Relaxed structures: P63/mmc PtSb(10-10) on C2/c Ta2O5(110)

5 cells of PtSb(10-10) on 3 of Ta2O5(110), with [2-423] along [1-1-2]; the film is strained by −1.0% and −3.2% in the plane and +2.4% along its normal. The learned potential PET-MAD placed the film on the substrate, for up to three pairs of terminations. DFT then relaxed up to 6 Å on each side of the interface, with the rest of the substrate held and the rest of the film rigid, and the same atoms of each slab alone.

The interface (120 O, 40 Pt, 40 Sb and 48 Ta atoms), relaxed in r2SCAN+rVV10:
248
Lattice="-7.0959 6.6548 0 -9.4368 -6.6548 0 0 0 46.08" pbc="T T F"
O -13.883 -0.141 7.008
O -8.372 -0.141 7.008
O -2.861 -0.141 7.008
O -12.857 -3.205 7.141
O -7.346 -3.205 7.141
O -8.931 3.45 7.141
Ta -7.293 -5.032 7.655
Ta -8.878 1.623 7.655
Ta -3.367 1.623 7.655
O -9.807 -2.729 8.062
O -4.296 -2.729 8.062
O -5.881 3.926 8.062
O -9.003 -5.247 8.161
O -10.588 1.408 8.161
O -5.077 1.407 8.161
Ta -13.658 -1.652 8.251
Ta -8.148 -1.652 8.251
Ta -2.637 -1.652 8.251
O -13.195 1.763 9.018
O -7.684 1.763 9.018
O -2.173 1.763 9.018
O -12.096 -1.028 9.098
O -6.585 -1.028 9.098
O -8.171 5.627 9.098
Ta -9.963 -3.965 9.484
Ta -11.549 2.69 9.484
Ta -6.038 2.69 9.484
O -14.812 -0.696 9.575
O -9.301 -0.696 9.575
O -3.79 -0.696 9.575
O -8.142 -3.132 9.91
O -9.727 3.523 9.91
O -4.216 3.523 9.91
O -10.936 -2.797 10.644
O -5.425 -2.797 10.644
Ta -10.859 -0.648 10.619
Ta -5.348 -0.648 10.619
O -7.01 3.858 10.644
Ta -6.933 6.007 10.619
O -9.552 -5.469 10.722
O -11.137 1.186 10.722
O -5.626 1.186 10.722
O -13.971 1.565 11.642
O -8.46 1.565 11.642
O -2.949 1.565 11.642
Ta -12.751 -3.217 11.688
Ta -7.24 -3.217 11.688
O -12.643 -1.109 11.74
O -7.132 -1.109 11.74
O -1.621 -1.109 11.74
Ta -8.825 3.437 11.688
O -15.412 -0.868 12.42
O -9.902 -0.868 12.42
O -4.391 -0.868 12.42
O -8.778 -3.242 12.68
O -10.363 3.413 12.68
O -4.852 3.413 12.68
Ta -13.624 0.199 12.906
Ta -8.113 0.199 12.906
Ta -2.602 0.199 12.906
O -11.533 -3.044 13.189
O -6.022 -3.044 13.189
O -7.607 3.611 13.189
O -12.095 0.906 13.658
O -6.585 0.906 13.658
O -1.074 0.906 13.658
Ta -10.004 -2.336 13.942
Ta -4.493 -2.336 13.942
Ta -6.078 4.319 13.942
O -14.851 1.105 14.167
O -9.34 1.105 14.167
O -3.829 1.105 14.167
O -13.727 -1.27 14.427
O -8.216 -1.27 14.427
O -2.705 -1.27 14.427
O -10.972 -1.017 15.075
O -5.461 -1.017 15.075
O -7.046 5.638 15.075
Ta -9.284 -5.561 15.2
O -9.644 -3.684 15.249
Ta -10.869 1.094 15.2
Ta -5.358 1.094 15.2
O -11.229 2.971 15.249
O -5.718 2.971 15.249
O -12.399 -3.35 16.106
O -6.889 -3.35 16.106
O -8.474 3.305 16.106
Ta -12.76 -1.473 16.155
Ta -7.249 -1.473 16.155
Ta -8.834 5.182 16.155
O -12.657 0.638 16.279
O -7.146 0.638 16.279
O -1.635 0.638 16.279
O -8.316 -5.764 16.927
O -9.902 0.891 16.927
O -4.391 0.891 16.927
O -14.289 -1.484 17.187
O -8.778 -1.484 17.187
O -3.267 -1.484 17.187
Ta -13.624 1.957 17.413
Ta -8.113 1.957 17.413
Ta -2.603 1.957 17.413
O -11.533 -1.285 17.696
O -6.022 -1.285 17.696
O -7.607 5.37 17.696
O -10.51 -3.99 18.165
O -12.095 2.665 18.165
O -6.585 2.665 18.165
Ta -15.515 -0.578 18.449
Ta -10.004 -0.578 18.449
Ta -4.493 -0.578 18.449
O -7.755 -3.792 18.674
O -9.34 2.863 18.674
O -3.829 2.863 18.674
O -13.727 0.489 18.934
O -8.216 0.489 18.934
O -2.705 0.489 18.934
O -9.39 -5.921 19.6
O -10.98 0.746 19.595
O -5.472 0.731 19.588
Ta -9.285 -3.81 19.693
O -9.633 -1.93 19.75
Ta -10.881 2.863 19.675
Ta -5.364 2.853 19.681
O -5.728 4.728 19.742
O -4.16 -1.923 19.755
O -12.388 -1.584 20.629
O -8.577 5.034 20.641
O -6.897 -1.608 20.735
Ta -12.713 0.247 20.697
Ta -1.749 0.224 20.668
Ta -7.258 0.27 20.713
O -7.19 2.406 20.738
O -11.055 -4.239 20.753
O -12.668 2.453 20.804
O -9.997 2.701 21.433
O -4.436 2.713 21.401
O -8.331 -3.959 21.467
O -14.289 0.313 21.698
O -8.807 0.283 21.717
O -3.304 0.291 21.661
Ta -12.044 -3.066 21.918
Ta -8.239 3.543 21.896
Ta -6.568 -3.038 21.951
O -0.553 0.507 22.214
O -11.538 0.552 22.248
O -6.053 0.565 22.216
O -6.617 4.45 22.476
O -10.562 -2.248 22.79
O -5.085 -2.237 22.859
Ta -8.425 -5.537 22.991
Ta -4.451 1.215 22.99
O -13.255 -1.885 23.084
Ta -9.965 1.152 23.105
O -7.737 -1.987 23.324
O -8.315 2.272 23.322
O -2.793 2.294 23.304
O -9.26 4.728 23.301
O -6.68 -4.419 23.498
Ta -5.426 4.499 23.848
O -5.278 2.617 24.136
O -9.23 -4.167 24.156
Ta -9.298 -2.233 24.179
Ta -3.748 -2.104 24.164
O -10.761 2.596 24.233
O -15.263 -0.259 24.278
O -9.703 -0.251 24.348
O -4.131 -0.135 24.267
Sb -6.205 -4.25 25.571
Sb -6.905 -0.058 25.698
Sb -1.81 1.164 25.817
Sb -12.352 -1.54 25.877
Sb -7.768 3.815 25.86
Pt -5.221 -1.996 26.675
Pt -7.867 -2.361 26.758
Pt -10.456 -3.005 26.924
Pt -2.613 -1.407 26.889
Pt -14.029 0.208 27.106
Pt -11.415 0.752 27.059
Pt -8.747 1.515 27.065
Pt -6.128 2.084 27.166
Pt -3.529 2.694 27.166
Pt -7.214 6.246 27.168
Sb -8.697 -4.709 28.099
Sb -9.546 -0.778 28.149
Sb -4.366 0.307 28.066
Sb -10.661 3.061 28.142
Sb -5.366 4.487 28.187
Sb -6.533 -2.197 29.269
Sb -11.684 -3.509 29.413
Sb -1.41 -0.864 29.401
Sb -12.704 0.485 29.408
Sb -7.471 1.801 29.426
Pt -5.677 0.087 30.518
Pt -9.286 3.442 30.533
Pt -9.944 -5.21 30.599
Pt -7.385 -4.481 30.579
Pt -13.495 -1.869 30.637
Pt -10.892 -1.162 30.584
Pt -8.289 -0.529 30.622
Pt -3.126 0.844 30.649
Pt -11.879 2.809 30.649
Pt -6.69 4.17 30.636
Sb -9.137 -2.851 31.837
Sb -3.943 -1.52 31.837
Sb -15.282 -0.189 31.837
Sb -10.088 1.142 31.837
Sb -4.894 2.473 31.837
Sb -6.065 -4.181 33.014
Sb -12.21 -1.52 33.014
Sb -7.016 -0.189 33.014
Sb -1.822 1.142 33.014
Sb -7.967 3.804 33.014
Pt -10.44 -3.183 34.255
Pt -7.837 -2.519 34.253
Pt -5.246 -1.852 34.255
Pt -2.643 -1.188 34.253
Pt -13.982 0.143 34.253
Pt -11.391 0.81 34.255
Pt -8.788 1.473 34.253
Pt -6.197 2.141 34.255
Pt -3.594 2.804 34.253
Pt -7.148 6.134 34.255
Sb -8.664 -4.849 35.478
Sb -9.615 -0.857 35.478
Sb -4.421 0.474 35.478
Sb -10.566 3.136 35.478
Sb -5.372 4.467 35.478
Sb -11.735 -3.515 36.711
Sb -6.541 -2.184 36.711
Sb -1.347 -0.853 36.711
Sb -12.686 0.478 36.711
Sb -7.492 1.809 36.711
Pt -9.959 -5.188 37.837
Pt -7.373 -4.506 37.834
Pt -13.518 -1.844 37.834
Pt -10.909 -1.195 37.837
Pt -8.324 -0.513 37.834
Pt -5.716 0.136 37.837
Pt -3.13 0.818 37.834
Pt -11.861 2.798 37.837
Pt -9.275 3.479 37.834
Pt -6.667 4.128 37.837
Sb -9.139 -2.85 39.093
Sb -3.945 -1.52 39.093
Sb -15.284 -0.189 39.093
Sb -10.09 1.142 39.093
Sb -4.896 2.473 39.093

The strained slab of P63/mmc PtSb(10-10) alone (40 Pt and 40 Sb atoms), relaxed in r2SCAN+rVV10:
80
Lattice="-7.0959 6.6548 0 -9.4368 -6.6548 0 0 0 26.88" pbc="T T F"
Sb -6.081 -4.199 6.834
Sb -12.225 -1.537 6.834
Sb -7.032 -0.206 6.834
Sb -1.838 1.125 6.834
Sb -7.983 3.787 6.834
Pt -10.463 -3.176 8.069
Pt -7.843 -2.561 8.07
Pt -5.269 -1.845 8.069
Pt -2.649 -1.23 8.07
Pt -13.988 0.101 8.07
Pt -11.414 0.817 8.069
Pt -8.794 1.432 8.07
Pt -6.22 2.148 8.069
Pt -3.6 2.763 8.07
Pt -7.171 6.141 8.069
Sb -8.678 -4.865 9.142
Sb -9.629 -0.872 9.142
Sb -4.435 0.459 9.142
Sb -10.58 3.121 9.142
Sb -5.386 4.452 9.142
Sb -11.75 -3.533 10.412
Sb -6.556 -2.202 10.412
Sb -1.362 -0.871 10.412
Sb -12.701 0.459 10.412
Sb -7.507 1.79 10.412
Pt -9.971 -5.198 11.624
Pt -7.383 -4.531 11.624
Pt -13.528 -1.869 11.624
Pt -10.922 -1.205 11.624
Pt -8.334 -0.538 11.624
Pt -5.728 0.126 11.624
Pt -3.14 0.793 11.624
Pt -11.873 2.788 11.624
Pt -9.285 3.455 11.624
Pt -6.679 4.119 11.624
Sb -9.153 -2.868 12.853
Sb -3.959 -1.537 12.853
Sb -15.297 -0.206 12.853
Sb -10.104 1.125 12.853
Sb -4.91 2.456 12.853
Sb -6.08 -4.199 14.03
Sb -12.225 -1.537 14.03
Sb -7.031 -0.206 14.03
Sb -1.837 1.125 14.03
Sb -7.982 3.787 14.03
Pt -10.455 -3.2 15.271
Pt -7.852 -2.536 15.269
Pt -5.261 -1.869 15.271
Pt -2.659 -1.205 15.269
Pt -13.997 0.125 15.269
Pt -11.406 0.793 15.271
Pt -8.803 1.456 15.269
Pt -6.212 2.124 15.271
Pt -3.61 2.787 15.269
Pt -7.163 6.117 15.271
Sb -8.68 -4.866 16.494
Sb -9.631 -0.874 16.494
Sb -4.437 0.457 16.494
Sb -10.582 3.119 16.494
Sb -5.388 4.45 16.494
Sb -11.75 -3.532 17.726
Sb -6.556 -2.201 17.726
Sb -1.362 -0.87 17.726
Sb -12.701 0.461 17.726
Sb -7.507 1.792 17.726
Pt -7.388 -4.523 18.85
Pt -13.533 -1.861 18.85
Pt -8.339 -0.53 18.85
Pt -3.145 0.801 18.85
Pt -9.29 3.462 18.85
Pt -9.974 -5.205 18.853
Pt -10.925 -1.212 18.853
Pt -5.731 0.119 18.853
Pt -11.876 2.781 18.853
Pt -6.682 4.112 18.853
Sb -9.154 -2.867 20.109
Sb -3.96 -1.537 20.109
Sb -15.299 -0.206 20.109
Sb -10.105 1.125 20.109
Sb -4.911 2.456 20.109
